Relaxed crystal structures

Hf4ZrC4 (C2/m), relaxed in r2SCAN:
{"group": "C2/m", "cell": {"a": 10.905, "b": 3.306, "c": 8.077, "beta": 119.75}, "sites": [["Zr", "2a", 0, 0, 0], ["Hf", "4i", 0.204, 0, 0.8097], ["Hf", "4i", 0.3934, 0, 0.6105], ["C", "4i", 0.2027, 0, 0.3065], ["C", "4i", 0.3975, 0, 0.1027]]}
